Relaxed structures: I4122 CdAs2(100) on R-3c Al2O3(01-12)

2 cells of CdAs2(100) on 3 of Al2O3(01-12), with [001] along [2-1-10]; the film is strained by +1.0% and −4.1% in the plane and +1.8% along its normal. The learned potential PET-MAD placed the film on the substrate, for up to three pairs of terminations. DFT then relaxed up to 6 Å on each side of the interface, with the rest of the substrate held and the rest of the film rigid, and the same atoms of each slab alone.

The interface (60 Al, 48 As, 24 Cd and 90 O atoms), relaxed in r2SCAN+rVV10:
222
Lattice="4.7491 0 0 0 15.3436 0 0 0 56" pbc="T T F"
O 3.141 1.017 7.268
O 3.983 3.575 7.269
O 3.141 6.132 7.268
O 3.983 8.689 7.269
O 3.141 11.246 7.268
O 3.983 13.803 7.269
Al 4.614 0.123 7.676
Al 2.51 2.68 7.677
Al 4.614 5.237 7.676
Al 2.51 7.795 7.677
Al 4.614 10.352 7.676
Al 2.51 12.909 7.677
O 0.93 1.597 8.182
O 1.445 4.154 8.183
O 0.93 6.712 8.182
O 1.445 9.268 8.183
O 0.93 11.826 8.182
O 1.445 14.383 8.183
Al 2.357 0.474 8.957
Al 0.019 3.032 8.958
Al 2.357 5.589 8.957
Al 0.019 8.146 8.958
Al 2.357 10.703 8.957
Al 0.019 13.261 8.958
O 3.11 2.291 9.407
O 4.014 4.849 9.408
O 3.11 7.406 9.407
O 4.014 9.964 9.408
O 3.11 12.521 9.407
O 4.014 15.078 9.408
O 1.638 0.562 10.684
O 0.736 3.118 10.684
O 1.638 5.676 10.684
O 0.736 8.232 10.684
O 1.638 10.791 10.684
O 0.736 13.347 10.684
Al 2.376 2.348 11.069
Al 4.748 4.905 11.071
Al 2.376 7.463 11.069
Al 4.748 10.02 11.071
Al 2.376 12.577 11.069
Al 4.748 15.134 11.071
O 3.829 1.233 11.777
O 3.295 3.791 11.777
O 3.829 6.348 11.777
O 3.295 8.905 11.777
O 3.829 11.462 11.777
O 3.295 14.02 11.777
Al 2.375 0.119 12.486
Al 0 2.676 12.486
Al 2.375 5.233 12.486
Al 0 7.79 12.486
Al 2.375 10.348 12.486
Al 0 12.905 12.486
O 1.647 1.909 12.841
O 0.727 4.466 12.841
O 1.647 7.023 12.841
O 0.727 9.58 12.841
O 1.647 12.138 12.841
O 0.727 14.695 12.841
O 3.102 0.206 14.186
O 4.022 2.763 14.186
O 3.102 5.32 14.186
O 4.022 7.878 14.186
O 3.102 10.435 14.186
O 4.022 12.992 14.186
Al 2.375 1.996 14.541
Al 0 4.553 14.541
Al 2.375 7.11 14.541
Al 0 9.668 14.541
Al 2.375 12.225 14.541
Al 0 14.782 14.541
O 0.92 0.881 15.249
O 1.454 3.438 15.249
O 0.92 5.996 15.249
O 1.454 8.553 15.249
O 0.92 11.11 15.249
O 1.454 13.667 15.249
Al 0 2.323 15.957
Al 2.375 4.881 15.957
Al 0 7.438 15.957
Al 2.375 9.995 15.957
Al 0 12.552 15.957
Al 2.375 15.11 15.957
O 3.102 1.556 16.313
O 4.022 4.114 16.313
O 3.102 6.671 16.313
O 4.022 9.228 16.313
O 3.102 11.785 16.313
O 4.022 14.343 16.313
O 0.727 2.411 17.658
O 1.647 4.968 17.658
O 0.727 7.525 17.658
O 1.647 10.082 17.658
O 0.727 12.64 17.658
O 1.647 15.197 17.658
Al 2.375 1.643 18.013
Al 0 4.201 18.013
Al 2.375 6.758 18.013
Al 0 9.315 18.013
Al 2.375 11.873 18.013
Al 0 14.43 18.013
O 3.823 0.527 18.72
O 3.293 3.083 18.706
O 3.836 5.642 18.708
O 3.301 8.204 18.714
O 3.827 10.755 18.71
O 3.288 13.313 18.709
Al 4.739 1.972 19.426
Al 2.373 4.529 19.41
Al 0.011 7.081 19.429
Al 2.383 9.637 19.429
Al 4.747 12.197 19.406
Al 2.364 14.754 19.429
O 1.627 1.202 19.811
O 0.732 3.755 19.8
O 1.662 6.321 19.804
O 0.748 8.877 19.818
O 1.636 11.426 19.803
O 0.716 13.983 19.806
O 3.984 2.057 21.108
O 3.105 4.562 21.073
O 4.055 7.159 21.096
O 3.126 9.729 21.123
O 4.005 12.237 21.073
O 3.067 14.807 21.106
Al 2.33 1.263 21.538
Al 4.748 3.859 21.5
Al 2.415 6.432 21.52
Al 0.033 8.9 21.549
Al 2.356 11.513 21.499
Al 4.716 14.092 21.514
O 0.93 5.27 22.237
O 0.882 0.174 22.263
O 1.386 2.721 22.311
O 1.484 7.844 22.31
O 0.959 10.386 22.314
O 1.429 12.928 22.264
Al 4.672 11.858 22.749
Al 4.592 1.632 22.83
Al 2.423 4.227 22.773
Al 2.526 9.293 22.849
Al 2.417 14.439 22.941
Al 4.703 6.742 23.003
O 3.104 0.768 23.214
O 3.164 5.866 23.16
O 4.018 8.44 23.235
O 3.959 13.507 23.195
O 3.904 3.311 23.314
O 3.166 11.008 23.311
Cd 2.974 12.429 25.173
As 1.259 5.936 25.345
As 1.234 14.468 25.375
Cd 3.169 3.99 25.468
As 2.504 7.711 26.499
As 2.667 0.447 26.801
As 0.279 12.681 26.789
As 0.19 4.728 27.143
As 3.66 6.475 28.279
As 3.742 14.178 28.31
Cd 0.882 8.358 28.591
Cd 0.883 0.717 28.762
Cd 1.992 12.264 28.996
Cd 2.033 4.622 29.158
As 3.739 2.535 29.409
As 3.746 10.202 29.381
As 2.545 1.041 30.899
As 0.171 4.023 30.904
As 2.545 8.713 30.899
As 0.171 11.695 30.904
As 1.355 2.53 32.411
As 1.355 10.201 32.411
Cd 4.285 0.62 32.937
Cd 3.171 4.449 32.937
Cd 4.285 8.292 32.937
Cd 3.171 12.121 32.937
As 1.354 6.371 33.459
As 1.354 14.043 33.459
As 2.546 0.187 34.974
As 0.171 4.877 34.969
As 2.546 7.859 34.974
As 0.171 12.549 34.969
As 3.73 6.365 36.48
As 3.73 14.037 36.48
Cd 0.796 0.613 37.007
Cd 1.911 4.456 37.007
Cd 0.796 8.285 37.007
Cd 1.911 12.128 37.007
As 3.728 2.535 37.529
As 3.728 10.207 37.529
As 2.545 1.041 39.039
As 0.171 4.023 39.044
As 2.545 8.713 39.039
As 0.171 11.695 39.044
As 1.355 2.53 40.55
As 1.355 10.201 40.55
Cd 4.285 0.62 41.077
Cd 3.171 4.449 41.077
Cd 4.285 8.292 41.077
Cd 3.171 12.121 41.077
As 1.354 6.371 41.599
As 1.354 14.043 41.599
As 2.546 0.187 43.114
As 0.171 4.877 43.109
As 2.546 7.859 43.114
As 0.171 12.549 43.109
As 3.719 6.361 44.603
As 3.719 14.033 44.603
Cd 0.693 0.736 44.966
Cd 0.693 8.408 44.966
Cd 1.854 4.514 45.282
Cd 1.854 12.186 45.282
As 3.776 2.648 45.762
As 3.776 10.32 45.762
As 2.448 1.051 47.088
As 2.448 8.722 47.088
As 0.201 4.119 47.346
As 0.201 11.791 47.346
Cd 4.444 0.88 48.684
Cd 4.444 8.552 48.684
As 1.559 2.641 48.752
As 1.559 10.312 48.752

The strained slab of I4122 CdAs2(100) alone (48 As and 24 Cd atoms), relaxed in r2SCAN+rVV10:
72
Lattice="4.7491 0 0 0 15.3436 0 0 0 38.4" pbc="T T F"
Cd 3.034 13.025 7.38
As 1.056 14.632 7.476
As 1.319 5.835 7.577
Cd 2.845 3.687 8.226
As 2.549 7.608 8.76
As 2.427 0.661 8.988
As 0.242 12.855 9.025
As 0.229 4.67 9.413
As 3.626 14.336 10.457
As 3.73 6.455 10.57
Cd 0.913 8.341 10.82
Cd 0.778 0.837 11.069
Cd 1.992 12.348 11.319
Cd 1.978 4.757 11.475
As 3.719 10.246 11.644
As 3.659 2.619 11.696
As 2.489 1.107 13.176
As 0.115 4.089 13.181
As 2.489 8.779 13.176
As 0.115 11.761 13.181
As 1.299 2.595 14.688
As 1.299 10.267 14.688
Cd 4.229 0.686 15.214
Cd 3.114 4.515 15.214
Cd 4.229 8.357 15.214
Cd 3.114 12.187 15.214
As 1.297 6.436 15.736
As 1.297 14.108 15.736
As 0.114 4.943 17.246
As 0.114 12.615 17.246
As 2.489 0.253 17.251
As 2.489 7.925 17.251
As 3.673 6.431 18.758
As 3.673 14.103 18.758
Cd 0.74 0.679 19.284
Cd 1.854 4.522 19.284
Cd 0.74 8.351 19.284
Cd 1.854 12.193 19.284
As 3.672 2.6 19.806
As 3.672 10.272 19.806
As 2.489 1.107 21.316
As 0.115 4.089 21.321
As 2.489 8.779 21.316
As 0.115 11.761 21.321
As 1.299 2.595 22.827
As 1.299 10.267 22.827
Cd 4.229 0.686 23.354
Cd 3.114 4.515 23.354
Cd 4.229 8.357 23.354
Cd 3.114 12.187 23.354
As 1.297 6.436 23.876
As 1.297 14.108 23.876
As 2.489 0.253 25.391
As 0.114 4.943 25.386
As 2.489 7.925 25.391
As 0.114 12.615 25.386
As 3.662 6.427 26.881
As 3.662 14.098 26.881
Cd 0.636 0.801 27.243
Cd 0.636 8.473 27.243
Cd 1.798 4.58 27.559
Cd 1.798 12.252 27.559
As 3.719 2.714 28.039
As 3.719 10.386 28.039
As 2.392 1.116 29.365
As 2.392 8.788 29.365
As 0.145 4.184 29.623
As 0.145 11.856 29.623
Cd 4.387 0.946 30.961
As 1.502 2.706 31.03
Cd 4.387 8.617 30.961
As 1.502 10.378 31.03
